Relaxed crystal structures

LaRh4Bi12 (Im-3), relaxed in r2SCAN+rVV10:
{"group": "Im-3", "cell": {"a": 9.736}, "sites": [["La", "2a", 0, 0, 0], ["Rh", "8c", 0.25, 0.25, 0.25], ["Bi", "24g", 0, 0.1591, 0.3344]]}

SrIr4Bi12 (Im-3), relaxed in r2SCAN+rVV10:
{"group": "Im-3", "cell": {"a": 9.769}, "sites": [["Sr", "2a", 0, 0, 0], ["Ir", "8c", 0.25, 0.25, 0.25], ["Bi", "24g", 0, 0.1583, 0.3367]]}

SrRh4Bi12 (Im-3), relaxed in r2SCAN+rVV10:
{"group": "Im-3", "cell": {"a": 9.738}, "sites": [["Sr", "2a", 0, 0, 0], ["Rh", "8c", 0.25, 0.25, 0.25], ["Bi", "24g", 0, 0.1593, 0.3366]]}

NaRh4As12 (Im-3), relaxed in r2SCAN+rVV10:
{"group": "Im-3", "cell": {"a": 8.524}, "sites": [["Na", "2a", 0, 0, 0], ["Rh", "8c", 0.25, 0.25, 0.25], ["As", "24g", 0, 0.1462, 0.3484]]}

LaOs4Sb12 (Im-3), relaxed in r2SCAN+rVV10:
{"group": "Im-3", "cell": {"a": 9.332}, "sites": [["La", "2a", 0, 0, 0], ["Os", "8c", 0.25, 0.25, 0.25], ["Sb", "24g", 0, 0.157, 0.3407]]}

KRh4As12 (Im-3), relaxed in r2SCAN+rVV10:
{"group": "Im-3", "cell": {"a": 8.546}, "sites": [["K", "2a", 0, 0, 0], ["Rh", "8c", 0.25, 0.25, 0.25], ["As", "24g", 0, 0.1476, 0.3518]]}

BaRh4As12 (Im-3), relaxed in r2SCAN+rVV10:
{"group": "Im-3", "cell": {"a": 8.597}, "sites": [["Ba", "2a", 0, 0, 0], ["Rh", "8c", 0.25, 0.25, 0.25], ["As", "24g", 0, 0.1496, 0.3536]]}

NaRh4As12 (Im-3), relaxed in PBEsol:
{"group": "Im-3", "cell": {"a": 8.504}, "sites": [["Na", "2a", 0, 0, 0], ["Rh", "8c", 0.25, 0.25, 0.25], ["As", "24g", 0, 0.1476, 0.3484]]}
